Relaxed structures from a DFT study of these cases:
- Ge on In's site with added H near the interface of amorphous Al2O3 on bixbyite In2O3(001)
- Ge on In's site near the interface of amorphous Al2O3 on bixbyite In2O3(001)

They can include metastable forms and reference structures, such as a clean host or a free molecule. Learned potentials proposed many of the starting structures, and made any amorphous part.

A periodic cell (Al44GeHIn47O138, charge +2), relaxed in r2SCAN:
231
Lattice="10.1571 0 0 0 10.1571 0 0 0 26.5713" pbc="T T T"
O 9.609 3.243 -0.002
O 6.489 4.044 0.133
O 1.971 4.555 0.289
O 3.877 9.5 0.357
In 2.68 7.797 0.937
In 7.879 2.718 1.11
In 0.08 4.994 1.067
In 7.59 7.779 1.123
In 0.211 9.855 1.051
In 5.292 0.604 1.24
In 2.703 2.81 1.226
In 5.337 5.452 1.247
O 9.319 1.267 2.106
O 6.306 9.126 2.131
O 4.192 4.066 2.248
O 1.185 6.461 2.153
O 3.995 6.819 2.337
O 1.71 9.198 2.419
O 8.74 4.161 2.493
O 6.78 6.369 2.524
O 9.06 8.685 2.468
O 3.659 1.369 2.554
O 6.5 1.773 2.632
O 1.377 3.649 2.692
In 7.823 0.154 3.303
In 2.64 5.275 3.3
In 0.468 7.799 3.635
In 5.501 7.796 3.641
In 9.967 2.711 3.669
In 4.906 2.707 3.755
In 2.643 0.198 3.979
In 7.782 5.263 4.046
O 6.421 3.725 4.83
O 9.098 6.847 4.816
O 3.996 8.771 4.753
O 8.725 1.311 4.88
O 1.333 1.759 4.864
O 3.628 4.177 4.935
O 1.719 6.381 4.897
O 6.777 9.243 4.852
O 6.303 6.485 5.239
O 1.233 9.154 5.217
O 4.075 1.386 5.298
O 9.2 4.07 5.29
In 0.135 0.552 6.207
In 7.747 2.729 6.206
In 2.67 2.752 6.241
In 5.185 4.952 6.213
In 0.146 5.63 6.215
In 2.666 7.824 6.184
In 7.737 7.834 6.173
In 5.216 10.01 6.18
O 6.308 1.404 7.197
O 4.082 6.488 7.204
O 9.159 9.194 7.168
O 1.244 4.11 7.319
O 6.745 4.162 7.546
O 3.629 9.252 7.538
O 1.678 1.343 7.62
O 8.723 6.443 7.574
O 6.405 8.793 7.623
O 9.07 1.792 7.681
O 3.97 3.722 7.74
O 1.33 6.878 7.655
In 7.726 0.205 8.394
In 2.652 5.319 8.437
In 4.861 7.845 8.72
In 9.957 7.892 8.696
In 0.442 2.744 8.772
In 5.551 2.74 8.767
In 7.684 5.325 9.011
In 2.681 0.213 9.084
O 6.419 6.878 9.847
O 3.989 1.779 9.941
O 9.13 3.874 9.865
O 1.32 8.831 9.89
O 8.711 9.232 9.941
O 6.811 1.34 9.956
O 3.633 6.4 9.953
O 1.468 4.352 10.245
O 6.395 4.102 10.314
O 9.266 6.481 10.326
O 4.091 9.189 10.305
O 1.206 1.454 10.392
Ge 10.147 5.113 11.037
In 2.686 7.838 11.248
In 5.201 0.574 11.319
In 7.831 2.773 11.258
In 5.24 5.619 11.262
In 7.699 7.856 11.294
In 0.108 10.018 11.323
In 2.656 2.678 11.377
O 4.069 4.059 12.122
O 1.107 6.231 12.208
O 6.261 9.163 12.251
O 9.162 1.446 12.417
O 9.162 4.37 12.405
O 6.442 1.896 12.615
O 6.836 6.331 12.568
H 0.709 3.985 12.737
O 4.022 6.902 12.655
O 9.092 8.8 12.651
O 1.674 9.098 12.662
O 3.615 1.289 12.841
O 1.459 3.461 13.077
In 2.771 5.317 13.374
In 7.626 0.146 13.471
In 0.397 7.663 13.777
In 4.917 2.717 13.879
In 5.53 7.715 13.954
In 9.958 2.514 14.125
In 7.92 5.303 14.104
In 2.592 10.134 14.291
O 3.871 4.276 14.781
O 8.924 6.962 14.845
O 7.001 8.917 14.889
O 4.181 8.985 15.007
O 5.824 1.173 15.146
O 1.088 1.25 15.132
O 6.746 3.535 15.052
O 8.674 1.091 15.235
O 9.349 4.145 15.248
O 6.154 6.101 15.208
O 2.075 6.24 15.172
O 1.129 8.8 15.444
Al 7.228 1.965 15.809
Al 8.011 8.023 15.968
Al 4.806 0.088 16.093
Al 0.057 0.043 16.173
O 3.383 1.135 16.236
Al 6.06 4.712 16.248
O 1.594 3.782 16.346
Al 3.058 4.849 16.271
Al 1.655 7.246 16.648
Al 0.052 4.711 16.698
Al 1.955 2.025 16.777
O 9.149 8.994 16.95
O 4.65 4.04 17.092
O 0.106 6.432 17.166
O 7.494 4.826 17.375
O 7.062 7.538 17.351
O 0.667 1.014 17.569
O 7.275 2.033 17.553
O 2.842 6.067 17.58
O 5.607 9.855 17.574
O 1.462 8.446 18.011
O 9.777 3.859 18.274
O 2.47 2.769 18.447
Al 8.007 3.415 18.434
Al 7.606 6.265 18.412
Al 9.879 8.089 18.41
Al 4.199 3.179 18.565
Al 5.867 8.248 18.587
Al 6.507 0.777 18.733
O 4.141 7.945 18.93
Al 0.763 0.673 19.325
Al 2.615 8.69 19.334
O 5.011 1.777 19.366
Al 1.105 3.565 19.352
Al 3.332 6.178 19.376
O 6.228 6.571 19.405
O 8.918 6.904 19.455
O 4.293 4.551 19.646
O 6.821 9.374 19.608
O 9.749 9.5 19.63
O 6.939 3.903 19.718
O 2.473 0.241 19.755
O 7.722 1.435 20.014
O 0.318 2.18 20.182
O 1.877 4.884 20.21
O 2.112 7.31 20.288
Al 5.952 5.315 20.614
Al 8.238 9.819 20.675
Al 3.953 0.998 20.782
Al 6.516 2.56 20.924
O 4.302 6.253 21.212
Al 8.581 6.769 21.273
Al 3.719 4.231 21.424
O 3.117 2.471 21.503
Al 9.299 2.268 21.596
Al 1.676 6.158 21.637
O 5.562 1.218 21.731
O 7.321 5.666 21.748
O 5.468 3.934 21.788
O 7.911 8.36 21.805
O 3.758 9.494 21.774
O 9.185 0.533 22.018
O 10.069 6.109 22.009
O 7.785 2.945 22.105
Al 4.006 7.712 22.195
O 0.174 3.392 22.521
O 2.507 4.677 22.667
Al 1.856 2.863 22.827
O 1.508 0.98 22.946
O 2.413 7.353 22.857
Al 6.96 4.234 23.094
Al 2.95 10.154 23.203
Al 0.021 0.081 23.407
Al 9.976 4.957 23.417
Al 6.957 8.296 23.351
Al 5.745 1.19 23.481
O 5.234 7.737 23.492
O 0.124 8.577 23.957
O 6.915 10.026 23.983
O 4.12 0.934 24.122
O 6.185 2.733 24.167
O 8.451 4.67 24.181
O 6.136 5.388 24.18
O 7.963 7.377 24.445
Al 1.768 7.714 24.533
O 1.683 3.172 24.611
O 0.871 5.887 24.572
O 2.507 9.361 24.662
O 9.506 1.071 24.782
Al 4.847 6.376 24.887
Al 2.342 4.895 25.173
O 4.121 4.606 25.319
Al 7.504 5.797 25.267
Al 7.937 0.37 25.374
Al 9.462 7.783 25.397
O 3.147 6.828 25.452
Al 0.48 2.272 25.57
Al 5.286 3.291 25.571
Al 3.238 0.492 25.747
O 6.031 6.755 26.293
O 0.885 8.092 26.336
O 8.621 9.164 26.307
O 4.232 2.032 26.436
O 1.602 1.192 26.532
O 6.962 1.187 26.529
O 8.8 6.353 26.553

A periodic cell (Al44GeHIn47O138, charge +2), relaxed in r2SCAN:
231
Lattice="10.1571 0 0 0 10.1571 0 0 0 26.5713" pbc="T T T"
O 9.61 3.233 0.002
O 6.49 4.025 0.142
O 1.971 4.538 0.295
O 3.881 9.489 0.359
In 2.688 7.783 0.94
In 7.886 2.704 1.119
In 0.08 4.983 1.066
In 7.598 7.767 1.125
In 0.221 9.844 1.053
In 5.3 0.586 1.247
In 2.71 2.791 1.231
In 5.346 5.437 1.246
O 9.332 1.25 2.117
O 6.316 9.108 2.141
O 4.205 4.045 2.248
O 1.195 6.44 2.155
O 4.007 6.799 2.336
O 1.718 9.182 2.427
O 8.758 4.141 2.501
O 6.797 6.344 2.529
O 9.073 8.664 2.47
O 3.669 1.349 2.566
O 6.513 1.749 2.644
O 1.397 3.615 2.713
In 7.839 0.129 3.312
In 2.659 5.249 3.3
In 0.482 7.779 3.636
In 5.528 7.761 3.648
In 9.987 2.68 3.689
In 4.92 2.688 3.761
In 2.662 0.169 3.99
In 7.798 5.233 4.054
O 4.023 8.738 4.745
O 6.443 3.688 4.848
O 9.119 6.824 4.828
O 8.749 1.27 4.895
O 1.349 1.717 4.91
O 3.662 4.153 4.941
O 1.738 6.356 4.888
O 6.817 9.195 4.862
O 1.258 9.121 5.234
O 4.099 1.349 5.31
O 9.213 4.039 5.293
O 6.334 6.449 5.256
In 0.147 0.498 6.238
In 2.705 2.72 6.242
In 7.767 2.691 6.219
In 5.231 4.908 6.241
In 0.167 5.609 6.205
In 2.699 7.773 6.173
In 7.771 7.786 6.208
In 5.264 9.97 6.168
O 6.336 1.355 7.209
O 1.284 4.087 7.24
O 4.109 6.439 7.208
O 9.193 9.137 7.223
O 3.692 9.185 7.503
O 6.807 4.118 7.589
O 8.757 6.368 7.611
O 6.44 8.749 7.636
O 1.692 1.325 7.714
O 9.089 1.751 7.689
O 4.002 3.68 7.743
O 1.361 6.855 7.66
In 7.749 0.152 8.433
In 2.669 5.289 8.445
In 0.444 2.801 8.706
In 4.919 7.769 8.726
In 5.567 2.696 8.772
In 9.973 7.777 8.761
In 2.77 0.112 9.016
In 7.784 5.233 9.11
O 3.921 1.721 9.937
O 6.463 6.806 9.859
O 1.344 8.866 9.882
O 6.768 1.276 9.969
O 9.196 3.699 10.019
O 3.657 6.388 9.961
O 8.715 9.114 9.973
O 1.533 4.322 10.103
O 6.374 4.054 10.319
O 4.117 9.138 10.292
O 9.319 6.282 10.422
O 0.979 1.551 10.558
H 0.338 1.988 11.161
In 7.754 2.733 11.314
Ge 0.104 4.895 11.296
In 5.242 5.607 11.285
In 2.694 7.813 11.265
In 7.713 7.753 11.345
In 5.173 0.527 11.354
In 2.716 2.75 11.351
In 0.075 9.842 11.374
O 4.13 4.05 12.17
O 1.093 6.269 12.223
O 6.265 9.128 12.25
O 9.182 1.391 12.36
O 8.894 4.31 12.504
O 1.233 3.663 12.601
O 6.757 6.344 12.623
O 6.407 1.834 12.655
O 3.971 6.864 12.679
O 9.066 8.719 12.719
O 1.665 9.072 12.667
O 3.577 1.304 12.823
In 2.668 5.269 13.347
In 7.627 0.122 13.48
In 4.882 2.716 13.912
In 9.998 2.731 13.941
In 0.409 7.622 13.867
In 5.466 7.724 13.971
In 7.843 5.314 14.152
In 2.527 0.033 14.295
O 3.689 4.205 14.77
O 8.869 6.968 14.886
O 6.942 8.934 14.906
O 4.128 9.027 14.996
O 1.045 1.409 15.055
O 6.686 3.567 15.069
O 1.99 6.332 15.138
O 8.659 1.133 15.179
O 5.793 1.21 15.185
O 6.036 6.106 15.241
O 9.3 4.163 15.289
O 1.068 8.922 15.431
Al 7.229 1.997 15.789
Al 7.982 8.071 15.978
Al 4.76 0.116 16.095
Al 10.118 0.165 16.101
O 3.328 1.165 16.214
Al 6.037 4.735 16.294
Al 3.024 4.873 16.28
O 1.542 3.86 16.373
Al 1.902 2.087 16.727
Al 10.154 4.761 16.718
Al 1.638 7.289 16.666
O 9.114 9.066 16.933
O 4.602 4.062 17.079
O 0.079 6.49 17.18
O 7.476 4.854 17.392
O 7.046 7.566 17.359
O 0.623 1.072 17.521
O 7.27 2.055 17.541
O 2.828 6.114 17.561
O 5.563 9.876 17.578
O 1.447 8.49 18.012
O 9.747 3.909 18.301
O 2.438 2.791 18.429
Al 7.99 3.43 18.444
Al 7.597 6.299 18.421
Al 9.851 8.143 18.385
Al 4.164 3.193 18.558
Al 5.845 8.272 18.587
Al 6.49 0.8 18.717
O 4.122 7.962 18.938
Al 0.752 0.708 19.276
Al 1.085 3.592 19.346
Al 2.596 8.714 19.34
O 4.992 1.8 19.359
Al 3.32 6.204 19.374
O 6.213 6.593 19.408
O 8.906 6.949 19.456
O 4.274 4.569 19.635
O 6.807 9.4 19.6
O 9.733 9.544 19.608
O 2.457 0.269 19.743
O 6.914 3.921 19.717
O 7.708 1.462 20.002
O 0.304 2.199 20.167
O 1.867 4.905 20.206
O 2.097 7.33 20.288
Al 5.941 5.331 20.613
Al 8.228 9.842 20.662
Al 3.937 1.014 20.773
Al 6.5 2.576 20.919
O 4.289 6.264 21.209
Al 8.575 6.789 21.27
Al 3.706 4.247 21.418
O 3.106 2.486 21.497
Al 9.29 2.281 21.583
Al 1.665 6.174 21.633
O 5.55 1.231 21.725
O 7.313 5.684 21.745
O 5.455 3.95 21.787
O 7.903 8.38 21.8
O 3.745 9.504 21.765
O 9.174 0.548 22.012
O 10.061 6.122 22.01
O 7.775 2.959 22.096
Al 4 7.723 22.194
O 0.167 3.398 22.516
O 2.495 4.687 22.665
Al 1.848 2.871 22.822
O 1.502 0.986 22.948
O 2.408 7.36 22.857
Al 6.955 4.243 23.089
Al 2.944 0.004 23.201
Al 6.953 8.304 23.346
Al 0.012 0.089 23.398
Al 9.975 4.965 23.413
Al 5.742 1.196 23.474
O 5.229 7.743 23.491
O 0.125 8.586 23.958
O 6.911 10.032 23.983
O 4.118 0.937 24.119
O 6.183 2.737 24.166
O 8.449 4.677 24.175
O 6.135 5.393 24.179
O 7.962 7.387 24.441
Al 1.77 7.716 24.533
O 1.68 3.174 24.609
O 0.87 5.889 24.576
O 2.514 9.359 24.66
O 9.503 1.071 24.781
Al 4.846 6.376 24.889
Al 2.342 4.891 25.178
O 4.124 4.601 25.328
Al 7.507 5.806 25.258
Al 7.936 0.367 25.375
Al 9.464 7.787 25.394
O 3.147 6.824 25.454
Al 0.483 2.266 25.569
Al 5.287 3.282 25.576
Al 3.245 0.484 25.747
O 6.037 6.749 26.296
O 0.889 8.09 26.339
O 8.624 9.162 26.311
O 4.237 2.018 26.442
O 1.606 1.185 26.532
O 6.964 1.178 26.537
O 8.804 6.35 26.548

A periodic cell (Al44GeHIn47O138), relaxed in r2SCAN:
231
Lattice="10.1571 0 0 0 10.1571 0 0 0 26.5713" pbc="T T T"
O 6.494 4.054 0.104
O 1.96 4.532 0.26
O 3.879 9.488 0.337
In 2.672 7.788 0.943
In 7.874 2.713 1.107
In 0.084 4.977 1.079
In 7.599 7.771 1.131
In 0.207 9.849 1.055
In 5.286 0.594 1.24
In 2.703 2.806 1.228
In 5.346 5.451 1.255
O 9.312 1.264 2.082
O 1.192 6.461 2.133
O 6.308 9.119 2.115
O 4.194 4.055 2.225
O 4 6.812 2.321
O 1.714 9.193 2.397
O 3.656 1.361 2.535
O 8.731 4.158 2.474
O 6.788 6.363 2.512
O 9.067 8.681 2.453
O 6.497 1.769 2.61
O 1.362 3.659 2.667
In 7.822 0.15 3.308
In 2.645 5.272 3.309
In 0.471 7.79 3.641
In 9.966 2.708 3.673
In 5.503 7.793 3.65
In 4.906 2.702 3.757
In 2.644 0.193 3.981
In 7.783 5.257 4.052
O 3.989 8.766 4.735
O 1.338 1.754 4.838
O 6.425 3.72 4.812
O 9.095 6.842 4.798
O 6.774 9.236 4.835
O 8.727 1.308 4.861
O 3.631 4.17 4.912
O 1.716 6.381 4.881
O 6.303 6.478 5.223
O 1.23 9.15 5.197
O 4.076 1.38 5.276
O 9.204 4.065 5.268
In 0.139 0.547 6.21
In 2.669 2.746 6.241
In 7.748 2.727 6.208
In 5.185 4.948 6.219
In 0.146 5.622 6.222
In 2.665 7.822 6.192
In 7.74 7.829 6.178
In 5.214 10.009 6.187
O 6.309 1.403 7.186
O 4.081 6.486 7.196
O 9.16 9.187 7.156
O 1.245 4.102 7.303
O 6.752 4.162 7.534
O 3.63 9.254 7.527
O 1.68 1.333 7.598
O 8.728 6.436 7.561
O 1.334 6.873 7.645
O 6.406 8.789 7.608
O 9.072 1.79 7.663
O 3.976 3.717 7.716
In 7.728 0.204 8.395
In 2.654 5.308 8.451
In 4.863 7.841 8.721
In 9.964 7.889 8.699
In 0.443 2.741 8.772
In 5.55 2.739 8.768
In 7.689 5.323 9.01
In 2.682 0.217 9.085
O 6.425 6.876 9.841
O 3.993 1.785 9.945
O 9.137 3.883 9.868
O 1.323 8.832 9.888
O 8.712 9.234 9.938
O 6.812 1.336 9.957
O 3.644 6.396 9.961
O 6.395 4.097 10.311
O 1.485 4.356 10.257
O 9.268 6.492 10.337
O 4.096 9.187 10.301
O 1.212 1.462 10.384
Ge 10.15 5.114 11.044
In 2.685 7.838 11.246
In 5.201 0.57 11.315
In 7.835 2.771 11.259
In 5.25 5.619 11.262
In 7.696 7.86 11.284
In 0.108 10.032 11.31
In 2.661 2.696 11.374
O 4.092 4.06 12.156
O 1.117 6.24 12.246
O 6.253 9.158 12.265
O 9.172 1.448 12.433
O 9.163 4.366 12.428
O 6.451 1.883 12.629
O 6.839 6.342 12.58
O 4.03 6.92 12.669
O 9.082 8.811 12.654
O 1.668 9.114 12.667
H 0.767 4.034 12.767
O 3.615 1.3 12.862
O 1.49 3.486 13.121
In 2.799 5.339 13.391
In 7.636 0.15 13.459
In 0.38 7.684 13.756
In 4.927 2.736 13.86
In 5.537 7.736 13.947
In 9.962 2.533 14.109
In 7.938 5.31 14.094
In 2.592 10.144 14.277
O 3.926 4.318 14.815
O 8.934 6.966 14.876
O 6.999 8.945 14.905
O 4.173 8.998 15.037
O 6.764 3.543 15.066
O 5.817 1.2 15.179
O 1.102 1.275 15.153
O 6.18 6.137 15.231
O 2.115 6.235 15.224
O 8.691 1.092 15.264
O 9.362 4.15 15.28
O 1.125 8.806 15.455
Al 7.239 1.97 15.812
Al 8.002 8.032 15.966
Al 4.8 0.107 16.106
Al 0.04 0.064 16.163
Al 6.042 4.721 16.221
O 3.391 1.152 16.302
Al 3.07 4.883 16.283
O 1.617 3.802 16.386
Al 1.667 7.276 16.645
Al 0.074 4.732 16.704
Al 1.949 2.031 16.779
O 9.148 8.999 16.959
O 4.66 4.055 17.119
O 0.127 6.451 17.198
O 7.476 4.843 17.379
O 7.061 7.565 17.368
O 0.653 1.024 17.577
O 7.29 2.035 17.567
O 2.859 6.088 17.614
O 5.603 9.864 17.591
O 1.468 8.464 18.024
O 9.775 3.881 18.287
Al 8.002 3.444 18.414
Al 7.592 6.278 18.406
Al 9.883 8.08 18.396
O 2.465 2.761 18.475
Al 4.192 3.175 18.563
Al 5.864 8.262 18.59
Al 6.518 0.781 18.735
O 4.146 7.964 18.966
Al 0.758 0.669 19.319
Al 2.61 8.693 19.348
O 5.02 1.784 19.383
Al 1.099 3.564 19.355
Al 3.347 6.187 19.386
O 6.216 6.568 19.408
O 8.908 6.904 19.456
O 6.821 9.375 19.619
O 9.751 9.49 19.637
O 6.941 3.891 19.721
O 4.289 4.544 19.656
O 2.467 0.243 19.77
O 7.726 1.421 20.039
O 0.309 2.174 20.181
O 1.873 4.872 20.231
O 2.11 7.306 20.296
Al 5.948 5.299 20.605
Al 8.24 9.809 20.677
Al 3.947 0.996 20.781
Al 6.504 2.549 20.92
O 4.296 6.246 21.216
Al 8.572 6.761 21.266
Al 3.707 4.227 21.424
O 3.112 2.466 21.508
Al 9.276 2.255 21.578
Al 1.667 6.151 21.64
O 5.551 1.209 21.736
O 7.315 5.655 21.74
O 5.459 3.926 21.787
O 7.906 8.35 21.806
O 3.752 9.486 21.773
O 9.179 0.524 22.022
O 10.059 6.101 22.004
O 7.77 2.935 22.108
Al 3.997 7.707 22.194
O 0.158 3.382 22.506
O 2.5 4.67 22.674
Al 1.839 2.853 22.816
O 1.502 0.969 22.934
O 2.403 7.348 22.857
Al 6.948 4.226 23.091
Al 2.943 10.147 23.2
Al 0.018 0.074 23.407
Al 9.961 4.945 23.411
Al 6.951 8.285 23.351
Al 5.741 1.181 23.483
O 5.226 7.736 23.486
O 0.113 8.567 23.945
O 6.912 10.018 23.979
O 4.115 0.922 24.116
O 6.173 2.729 24.16
O 8.437 4.66 24.174
O 6.129 5.388 24.163
O 7.956 7.362 24.436
Al 1.759 7.707 24.538
O 1.67 3.157 24.594
O 0.862 5.873 24.555
O 2.495 9.357 24.655
O 9.503 1.065 24.775
Al 4.837 6.361 24.884
Al 2.335 4.882 25.151
O 4.113 4.59 25.29
Al 7.488 5.781 25.274
Al 7.935 0.364 25.372
O 3.14 6.814 25.437
Al 9.452 7.77 25.392
Al 0.476 2.265 25.571
Al 5.279 3.284 25.569
Al 3.232 0.487 25.745
O 6.021 6.744 26.279
O 0.882 8.075 26.313
O 8.617 9.155 26.294
O 4.228 2.025 26.423
O 1.601 1.183 26.517
O 6.95 1.191 26.507
O 8.794 6.344 26.543
O 9.597 3.242 26.55

A periodic cell (Al44GeHIn47O138, charge +2), relaxed in r2SCAN:
231
Lattice="10.1571 0 0 0 10.1571 0 0 0 26.5713" pbc="T T T"
O 6.501 4.04 0.129
O 1.978 4.542 0.286
O 3.891 9.493 0.35
In 2.695 7.787 0.93
In 0.226 9.845 1.047
In 7.893 2.712 1.108
In 0.089 4.988 1.06
In 7.603 7.771 1.126
In 5.308 0.591 1.237
In 2.719 2.798 1.223
In 5.355 5.447 1.244
O 9.335 1.254 2.105
O 1.205 6.447 2.144
O 6.321 9.115 2.141
O 4.217 4.051 2.238
O 4.015 6.81 2.335
O 1.73 9.183 2.413
O 8.762 4.147 2.495
O 6.801 6.352 2.531
O 9.079 8.669 2.47
O 3.684 1.356 2.553
O 6.528 1.759 2.632
O 1.403 3.633 2.697
In 7.843 0.136 3.305
In 2.669 5.26 3.289
In 0.492 7.779 3.628
In 4.944 2.695 3.746
In 9.997 2.684 3.667
In 5.531 7.772 3.651
In 2.68 0.166 3.971
In 7.806 5.239 4.053
O 9.127 6.828 4.824
O 4.028 8.743 4.762
O 8.76 1.276 4.885
O 1.366 1.715 4.852
O 6.457 3.693 4.856
O 3.679 4.161 4.92
O 1.753 6.361 4.881
O 6.812 9.215 4.862
O 1.266 9.115 5.213
O 4.134 1.352 5.285
O 9.226 4.042 5.285
O 6.341 6.458 5.257
In 0.165 0.496 6.2
In 2.732 2.716 6.196
In 7.793 2.692 6.218
In 5.229 4.918 6.232
In 0.184 5.602 6.19
In 2.699 7.786 6.186
In 7.775 7.817 6.19
In 5.254 9.977 6.197
O 6.369 1.359 7.215
O 1.307 4.07 7.226
O 4.114 6.449 7.215
O 9.204 9.152 7.215
O 3.66 9.209 7.546
O 1.76 1.276 7.576
O 6.819 4.12 7.59
O 8.745 6.397 7.588
O 1.356 6.825 7.637
O 6.436 8.757 7.644
O 9.127 1.768 7.691
O 4.025 3.681 7.724
In 7.773 0.157 8.444
In 2.679 5.277 8.445
In 0.591 2.693 8.663
In 4.877 7.812 8.736
In 9.981 7.761 8.743
In 5.582 2.679 8.771
In 7.677 5.345 9.049
In 2.689 0.145 9.097
O 4.004 1.736 9.936
O 6.427 6.853 9.877
O 1.321 8.742 9.896
O 6.795 1.272 9.995
O 3.661 6.372 9.966
O 8.722 9.069 9.966
O 1.536 4.293 10.091
O 9.436 3.201 10.318
O 6.447 4.083 10.311
O 9.304 6.003 10.344
O 4.079 9.139 10.323
O 1.236 1.348 10.375
H 9.915 2.485 10.797
In 2.668 2.669 11.34
In 5.223 5.593 11.3
In 2.676 7.791 11.274
In 0.115 9.929 11.348
In 5.158 0.511 11.355
In 7.649 2.73 11.417
Ge 0.166 4.832 11.375
In 7.691 7.777 11.36
O 4.1 4.016 12.149
O 1.074 6.258 12.228
O 6.253 9.122 12.266
O 9.141 1.361 12.407
O 8.867 4.286 12.535
O 1.214 3.667 12.606
O 6.754 6.34 12.618
O 6.347 1.793 12.703
O 3.965 6.848 12.688
O 9.088 8.719 12.672
O 1.662 9.063 12.678
O 3.549 1.284 12.844
In 2.672 5.255 13.349
In 7.645 0.095 13.488
In 4.835 2.683 13.943
In 0.398 7.637 13.855
In 9.969 2.706 13.952
In 5.454 7.72 13.983
In 7.838 5.31 14.163
In 2.514 0.016 14.306
O 3.676 4.193 14.777
O 8.865 6.973 14.878
O 6.94 8.923 14.911
O 4.115 9.009 15.019
O 1.032 1.402 15.065
O 6.676 3.552 15.072
O 1.995 6.32 15.143
O 8.646 1.119 15.205
O 5.77 1.2 15.217
O 6.03 6.093 15.238
O 9.294 4.157 15.298
O 1.055 8.912 15.441
Al 7.211 1.984 15.801
Al 7.981 8.064 15.986
Al 4.74 0.103 16.117
Al 10.106 0.161 16.115
O 3.31 1.155 16.224
Al 6.03 4.723 16.295
Al 3.01 4.876 16.283
O 1.534 3.855 16.381
Al 1.89 2.083 16.736
Al 10.147 4.755 16.725
Al 1.627 7.286 16.665
O 9.106 9.059 16.946
O 4.592 4.06 17.08
O 0.07 6.486 17.18
O 7.468 4.848 17.394
O 7.036 7.556 17.36
O 0.613 1.069 17.532
O 7.26 2.05 17.551
O 2.817 6.111 17.569
O 5.551 9.866 17.594
O 1.441 8.485 18.015
O 9.741 3.907 18.309
O 2.431 2.788 18.436
Al 7.985 3.425 18.448
Al 7.591 6.293 18.424
Al 9.848 8.138 18.394
Al 4.157 3.191 18.561
Al 5.84 8.266 18.596
Al 6.483 0.795 18.726
O 4.116 7.955 18.945
Al 0.748 0.705 19.286
Al 2.591 8.71 19.343
O 4.986 1.798 19.362
Al 1.08 3.589 19.353
Al 3.313 6.201 19.377
O 6.21 6.591 19.415
O 8.901 6.943 19.459
O 4.271 4.568 19.636
O 6.806 9.394 19.605
O 9.731 9.538 19.618
O 2.453 0.265 19.746
O 6.911 3.92 19.721
O 7.703 1.457 20.008
O 0.3 2.196 20.174
O 1.865 4.9 20.215
O 2.088 7.326 20.29
Al 5.937 5.328 20.616
Al 8.225 9.839 20.669
Al 3.934 1.013 20.774
Al 6.497 2.575 20.923
O 4.283 6.26 21.213
Al 8.571 6.786 21.273
Al 3.701 4.248 21.42
O 3.103 2.486 21.497
Al 9.287 2.28 21.589
Al 1.662 6.173 21.639
O 5.546 1.229 21.726
O 7.31 5.681 21.748
O 5.45 3.948 21.789
O 7.902 8.377 21.804
O 3.744 9.502 21.765
O 9.17 0.547 22.017
O 10.057 6.12 22.012
O 7.773 2.959 22.098
Al 3.998 7.722 22.194
O 0.166 3.397 22.52
O 2.494 4.686 22.672
Al 1.847 2.868 22.822
O 1.501 0.983 22.943
O 2.406 7.362 22.859
Al 6.954 4.244 23.09
Al 2.943 0.002 23.2
Al 6.952 8.302 23.35
Al 0.013 0.086 23.398
Al 9.972 4.963 23.415
Al 5.742 1.195 23.475
O 5.228 7.743 23.491
O 0.123 8.583 23.956
O 6.911 10.031 23.984
O 4.117 0.936 24.117
O 6.183 2.737 24.163
O 8.447 4.674 24.178
O 6.135 5.395 24.18
O 7.961 7.383 24.443
Al 1.768 7.718 24.535
O 1.685 3.169 24.608
O 0.869 5.888 24.575
O 2.51 9.363 24.661
O 9.508 1.07 24.782
Al 4.847 6.38 24.887
Al 2.344 4.889 25.167
O 4.125 4.606 25.321
Al 7.505 5.8 25.264
Al 7.94 0.367 25.372
Al 9.463 7.784 25.392
O 3.149 6.83 25.452
Al 0.488 2.265 25.569
Al 5.29 3.291 25.57
Al 3.248 0.488 25.744
O 6.037 6.756 26.295
O 0.889 8.09 26.335
O 8.625 9.162 26.31
O 4.244 2.025 26.434
O 1.612 1.187 26.531
O 6.969 1.185 26.53
O 9.617 3.238 26.567
O 8.805 6.35 26.55
